Relaxed surfaces of Re3B4 (P63/mmc)

Miller indices refer to the conventional cell with roughly a = 2.9 Å, c = 19.3 Å. A slab's termination, or an adsorbate's site, needn't be the most stable one. Unless it was free, the lattice is the bulk crystal's, which may come from another functional.

A (0001) slab (8 B and 6 Re atoms), relaxed in PBEsol:
14
Lattice="2.8669 0 0 -1.4335 2.4828 0 0 0 31.5933" pbc="T T F"
Re 0 1.655 7.34
B 1.433 0.828 8.74
B 0 1.655 9.464
Re 1.433 0.828 10.983
B 0 1.655 12.501
B 1.433 0.828 13.234
Re 0 1.655 14.701
Re 1.433 0.828 16.892
B 0 1.655 18.36
B 1.433 0.828 19.092
Re 0 1.655 20.61
B 1.433 0.828 22.129
B 0 1.655 22.853
Re 1.433 0.828 24.254

A (10-10) slab (40 B and 30 Re atoms), relaxed in PBEsol:
70
Lattice="2.8669 0 0 0 19.2314 0 0 0 25.2789" pbc="T T F"
B 1.433 2.571 7.394
Re 1.433 4.808 7.382
B 1.433 7.044 7.394
Re 1.433 10.684 7.425
B 1.433 12.885 7.371
B 1.433 15.962 7.371
Re 1.433 18.163 7.425
B 0 3.283 7.995
B 0 6.333 7.995
B 0 12.195 7.988
B 0 16.653 7.988
Re 0 1.075 8.119
Re 0 8.541 8.119
Re 0 14.424 8.073
B 0 2.594 9.748
Re 0 4.808 9.738
B 0 7.021 9.748
Re 0 10.708 9.736
B 0 12.905 9.729
B 0 15.942 9.729
Re 0 18.139 9.736
Re 1.433 14.424 10.542
Re 1.433 1.086 10.566
B 1.433 3.295 10.574
B 1.433 6.321 10.574
Re 1.433 8.53 10.566
B 1.433 12.195 10.567
B 1.433 16.653 10.567
B 1.433 2.579 12.231
Re 1.433 4.808 12.247
B 1.433 7.036 12.231
Re 1.433 10.694 12.233
B 1.433 12.914 12.216
B 1.433 15.933 12.216
Re 1.433 18.153 12.233
Re 0 1.078 13.046
Re 0 8.537 13.046
B 0 12.195 13.048
Re 0 14.424 13.032
B 0 16.652 13.048
B 0 3.298 13.063
B 0 6.317 13.063
B 0 2.579 14.712
Re 0 4.808 14.737
B 0 7.037 14.712
Re 0 10.701 14.713
B 0 12.911 14.705
B 0 15.936 14.705
Re 0 18.146 14.713
Re 1.433 1.093 15.543
B 1.433 3.289 15.55
B 1.433 6.326 15.55
Re 1.433 8.523 15.543
B 1.433 12.21 15.531
Re 1.433 14.424 15.541
B 1.433 16.637 15.531
Re 1.433 4.808 17.206
Re 1.433 10.691 17.16
Re 1.433 18.156 17.16
B 1.433 2.579 17.29
B 1.433 7.037 17.29
B 1.433 12.898 17.284
B 1.433 15.949 17.284
Re 0 1.068 17.854
B 0 3.27 17.908
B 0 6.346 17.908
Re 0 8.547 17.854
B 0 12.187 17.885
Re 0 14.424 17.897
B 0 16.66 17.885

A (10-11) slab (40 B and 30 Re atoms), relaxed in PBEsol:
70
Lattice="2.8669 0 0 1.4335 19.391 0 0 0 26.9928" pbc="T T F"
B 1.433 2.336 7.432
Re 1.432 4.627 7.7
Re 2.866 0.818 8.008
B 1.432 6.817 7.952
B 2.866 2.993 8.088
B 2.865 6.042 8.494
Re 1.433 10.448 8.466
B 1.433 12.657 8.667
Re 2.865 8.224 8.866
B 1.432 15.722 9.059
B 2.866 11.894 9.184
Re 1.432 17.938 9.308
Re 2.866 14.1 9.542
B 2.866 2.112 9.742
B 2.866 16.349 9.754
Re 2.866 4.326 10.02
B 2.866 6.526 10.306
Re 1.433 0.544 10.413
B 1.433 2.724 10.669
Re 2.866 10.192 10.745
B 1.433 5.722 11.043
B 2.867 12.376 11.007
Re 1.433 7.918 11.301
B 2.867 15.403 11.374
Re 2.867 17.591 11.706
B 1.433 11.566 11.75
Re 1.434 13.787 11.998
B 1.433 1.82 12.233
B 1.433 16 12.295
Re 1.433 4.021 12.524
Re 2.866 0.225 12.845
B 1.433 6.234 12.778
B 2.866 2.419 13.151
Re 1.433 9.865 13.223
B 2.866 5.412 13.516
B 1.434 12.071 13.476
Re 2.867 7.619 13.769
B 1.434 15.064 13.842
Re 1.434 17.259 14.148
B 2.867 11.25 14.215
Re 2.867 13.463 14.469
B 2.867 1.484 14.698
B 2.867 15.663 14.76
Re 2.867 3.697 14.994
B 2.867 5.918 15.243
Re 2.867 19.284 15.286
B 1.433 2.08 15.619
Re 2.867 9.566 15.692
B 2.868 11.761 15.949
B 1.433 5.108 15.986
Re 1.434 7.292 16.248
B 2.868 14.759 16.324
Re 2.867 16.939 16.58
B 1.434 10.958 16.687
Re 1.434 13.158 16.973
B 1.434 1.134 17.239
B 1.434 15.372 17.251
Re 1.434 3.384 17.45
Re 1.435 18.937 17.685
B 1.434 5.589 17.809
B 2.868 1.762 17.934
Re 1.435 9.259 18.126
B 2.867 4.826 18.326
Re 2.867 7.035 18.527
B 1.435 11.442 18.499
B 1.434 14.49 18.905
B 2.869 10.666 19.041
Re 1.434 16.665 18.985
Re 2.868 12.857 19.293
B 2.868 15.147 19.56

A (20-21) slab (72 B and 54 Re atoms), relaxed in PBEsol:
126
Lattice="2.8669 0 0 1.4335 38.5429 0 0 0 26.1634" pbc="T T F"
B 1.435 2.399 7.464
Re 1.435 4.7 7.573
B 1.435 6.904 7.678
Re 1.436 10.559 7.944
B 1.436 12.767 8.004
Re 2.869 0.926 8.142
B 2.869 3.099 8.073
B 1.436 15.849 8.184
B 2.868 6.167 8.267
Re 1.436 18.056 8.387
Re 2.868 8.368 8.499
B 2.87 12.042 8.575
B 1.436 21.706 8.606
Re 2.87 14.268 8.789
B 2.87 16.505 8.829
Re 1.436 23.936 8.759
B 1.436 26.169 8.917
Re 2.87 20.161 9.221
Re 1.436 29.804 9.199
B 2.87 22.372 9.259
B 1.436 32.007 9.274
B 2.869 25.416 9.467
B 1.436 35.084 9.495
Re 1.436 37.3 9.602
Re 2.869 27.609 9.742
B 2.869 2.331 9.786
B 2.87 31.279 9.847
Re 2.869 4.557 9.907
B 2.868 6.77 10.045
Re 2.87 33.498 10.079
Re 2.87 10.454 10.242
B 2.869 35.75 10.158
B 2.869 12.647 10.359
B 2.869 15.683 10.531
Re 1.435 0.814 10.568
B 1.435 3.008 10.665
Re 2.869 17.883 10.679
B 1.435 6.021 10.834
Re 1.435 8.227 10.945
B 2.869 21.568 10.957
Re 2.869 23.774 11.109
B 1.436 11.889 11.154
Re 1.435 14.118 11.257
B 2.868 25.986 11.264
B 1.435 16.339 11.405
Re 2.868 29.674 11.495
B 2.868 31.871 11.632
Re 1.435 20.008 11.658
B 1.436 22.212 11.84
B 2.867 34.911 11.829
B 1.435 25.224 12.041
Re 2.866 37.107 12.024
Re 1.434 27.436 12.167
B 1.433 2.207 12.288
Re 1.433 4.424 12.425
B 1.435 31.106 12.424
B 1.433 6.648 12.53
Re 1.434 33.335 12.527
Re 1.434 10.294 12.735
B 1.433 35.559 12.72
B 1.434 12.512 12.842
Re 2.867 0.656 13.006
B 1.434 15.521 13.009
B 2.867 2.871 13.154
Re 1.433 17.736 13.158
B 2.867 5.88 13.321
Re 2.867 8.097 13.429
B 1.433 21.376 13.443
B 2.868 11.744 13.633
Re 1.433 23.6 13.636
Re 2.867 13.968 13.738
B 1.432 25.828 13.74
B 2.867 16.185 13.875
Re 1.432 29.499 13.996
Re 2.868 19.828 14.139
B 1.432 31.711 14.123
B 2.867 22.024 14.334
B 1.431 34.723 14.323
B 2.866 25.064 14.531
Re 1.432 36.927 14.506
Re 2.866 27.261 14.669
B 2.865 2.052 14.758
Re 2.865 4.273 14.906
B 2.865 30.948 14.899
B 2.865 6.503 15.009
Re 2.865 33.16 15.055
Re 2.865 10.165 15.218
B 2.865 35.367 15.206
B 2.865 12.371 15.329
Re 1.431 0.509 15.485
B 2.865 15.384 15.498
B 1.432 2.709 15.632
Re 2.865 17.577 15.595
B 1.432 5.745 15.804
Re 1.431 7.937 15.922
B 2.864 21.185 16.005
B 1.432 11.621 16.118
Re 2.864 23.437 16.085
Re 1.432 13.835 16.257
B 2.864 25.655 16.317
B 1.432 16.061 16.377
Re 2.864 29.325 16.421
Re 1.431 19.634 16.561
B 1.431 21.851 16.668
B 2.864 31.518 16.696
B 1.431 24.928 16.89
B 2.864 34.562 16.904
Re 2.864 36.774 16.943
Re 1.431 27.13 16.965
B 1.431 30.766 17.247
B 1.431 1.887 17.334
Re 1.43 4.124 17.374
Re 1.431 32.999 17.404
B 1.431 6.35 17.588
B 1.431 35.229 17.557
Re 1.432 10.023 17.664
Re 2.865 0.336 17.777
B 1.432 12.225 17.896
B 2.864 2.543 17.979
Re 1.431 17.466 18.021
B 1.432 15.293 18.09
B 2.864 5.624 18.159
Re 2.865 7.833 18.219
B 2.865 11.487 18.485
Re 2.865 13.691 18.591
B 2.865 15.993 18.699
